Relaxed point defects in InSeS (P21/c)

Each is one defect in a periodic cell, named by the atoms that it adds and removes. Nearby atoms may have rearranged, and its site needn't be the most stable one. Unless it was free, the lattice is the bulk crystal's, which may come from another functional.

One interstitial Na atom (In16NaS16Se16, charge +1), relaxed in r2SCAN+rVV10:
49
Lattice="0.2276 -8.5761 -6.6866 -0.2276 -8.5761 6.6866 -10.5756 0 -6.7206" pbc="T T T"
In -10.255 -7.882 -11.8
S -9.525 -7.208 -9.513
In -10.338 -13.487 -8.484
In -10.279 -4.951 -8.467
In -5.403 -9.259 -8.364
S -6.128 -11.52 -7.348
Se -1.618 -7.803 -7.083
Se -7.054 -7.707 -6.996
Se -3.284 -9.44 -6.577
Se -8.648 -9.4 -6.501
S -9.604 -14.281 -6.227
S -4.208 -5.688 -6.218
S -9.565 -5.621 -6.177
In -5.343 -12.189 -5.065
In -10.355 -7.851 -5.123
In -5.025 -7.915 -5.127
In -5.365 -3.715 -5.098
S -6.125 -9.96 -4.03
S -0.744 -9.943 -3.988
S -5.892 -1.408 -4.042
Se -7.112 -13.725 -3.675
Se -7.17 -5.127 -3.671
Se -1.744 -13.69 -3.641
Se -1.696 -5.217 -3.625
Se -8.735 -12.057 -3.226
Se -3.348 -12.003 -3.162
Se -3.35 -3.566 -3.211
Se -8.752 -3.413 -3.199
S -4.499 -15.754 -2.859
S -9.777 -7.179 -2.799
S -4.402 -7.212 -2.807
In -5.144 -13.472 -1.79
In -5.195 -4.947 -1.78
In -5.45 -9.289 -1.723
In -0.055 -9.257 -1.679
In -10.702 -9.301 -1.64
S -6.302 -11.493 -0.665
S -0.889 -11.496 -0.604
S -0.871 -2.938 -0.643
Se -7.275 -7.753 -0.404
Se -1.793 -7.71 -0.274
Se -3.47 -9.317 0.248
Se -8.828 -9.401 0.297
S -4.375 -5.581 0.482
In -5.376 -7.733 1.477
In -0.151 -12.316 1.633
In -0.176 -3.621 1.647
S -0.677 -10.011 2.739
Na -3.133 -9.267 3.231

One interstitial Na atom (In16NaS16Se16, charge -1), relaxed in r2SCAN+rVV10:
49
Lattice="0.2276 -8.5761 -6.6866 -0.2276 -8.5761 6.6866 -10.5756 0 -6.7206" pbc="T T T"
In -10.24 -7.859 -11.768
S -9.666 -7.111 -9.435
In -10.081 -13.564 -8.368
In -10.328 -4.854 -8.401
In -5.192 -9.305 -8.347
S -6.095 -11.514 -7.308
Se -1.517 -7.971 -7.005
Se -7.042 -7.799 -6.935
Se -8.738 -9.402 -6.447
Se -3.246 -9.453 -6.336
S -4.544 -5.716 -6.155
S -9.62 -5.641 -6.099
S -9.743 -14.127 -5.993
In -10.562 -7.825 -5.062
In -5.506 -3.504 -5.094
In -5.344 -12.304 -5.017
In -5.066 -7.992 -5.028
S -6.175 -1.262 -3.997
Se -6.938 -14.103 -3.9
S -6.07 -10.073 -3.948
S -0.69 -9.967 -3.918
Se -7.149 -5.077 -3.653
Se -1.783 -4.972 -3.716
Se -1.666 -13.766 -3.412
Se -3.482 -3.384 -3.241
Se -8.752 -3.413 -3.132
Se -3.373 -12.165 -2.955
Se -9.008 -11.638 -2.903
S -4.449 -7.214 -2.756
S -4.067 -15.978 -2.671
S -9.755 -7.273 -2.746
In -5.301 -13.813 -1.884
In -10.619 -9.654 -1.806
In -5.133 -4.915 -1.751
In -5.44 -9.354 -1.611
In -0.123 -9.211 -1.625
S -6.361 -11.61 -0.742
S -0.774 -11.477 -0.531
S -1.12 -3.037 -0.517
Se -7.273 -7.787 -0.416
Se -1.938 -7.739 -0.349
Na -2.26 -13.726 -0.003
Se -8.866 -9.363 0.355
Se -3.618 -9.258 0.36
S -4.208 -5.533 0.491
In -0.254 -3.677 1.735
In -5.477 -7.499 1.758
In -0.162 -11.821 1.87
S -1.344 -9.69 2.736

One interstitial Na atom (In16NaS16Se16, atomic moments summing to 0.6 μB), loosely relaxed in r2SCAN+rVV10:
49
Lattice="0.2276 -8.5761 -6.6866 -0.2276 -8.5761 6.6866 -10.5756 0 -6.7206" pbc="T T T"
In -10.294 -7.872 -11.783
S -9.62 -7.137 -9.469
In -10.275 -13.63 -8.354
In -10.381 -4.912 -8.398
In -5.235 -9.303 -8.339
S -6.11 -11.501 -7.292
Se -1.623 -7.833 -7.007
Se -7.005 -7.738 -6.94
Se -8.68 -9.371 -6.48
Se -3.262 -9.436 -6.381
S -4.392 -5.683 -6.126
S -9.639 -5.641 -6.11
S -9.621 -14.211 -6.039
In -10.48 -7.877 -5.065
In -5.396 -12.228 -4.989
In -5.039 -7.951 -5.036
In -5.612 -3.611 -4.993
In -10.622 -12.074 -4.877
S -6.213 -1.311 -3.979
S -6.113 -9.999 -3.94
S -0.757 -9.953 -3.922
Se -7.041 -13.934 -3.76
Se -1.782 -5.053 -3.694
Se -7.213 -5.168 -3.58
Se -1.708 -13.747 -3.496
Se -3.455 -3.415 -3.223
Se -8.807 -3.495 -3.061
Se -3.387 -12.152 -2.981
Se -8.877 -11.876 -2.931
S -4.194 -15.925 -2.734
S -9.774 -7.291 -2.733
S -4.421 -7.183 -2.746
In -5.291 -13.795 -1.812
In -0.097 -9.168 -1.652
In -5.154 -4.913 -1.719
In -5.472 -9.248 -1.622
S -6.196 -11.541 -0.67
S -0.62 -11.448 -0.524
S -1.058 -2.993 -0.527
Se -7.338 -7.778 -0.363
Se -1.881 -7.691 -0.275
Na -3.133 -12.024 0
Se -8.916 -9.416 0.302
Se -3.598 -9.201 0.367
S -4.35 -5.559 0.561
In -5.531 -7.6 1.715
In -0.224 -3.646 1.747
S -1.136 -9.874 2.71
In -0.254 -9.46 5.017
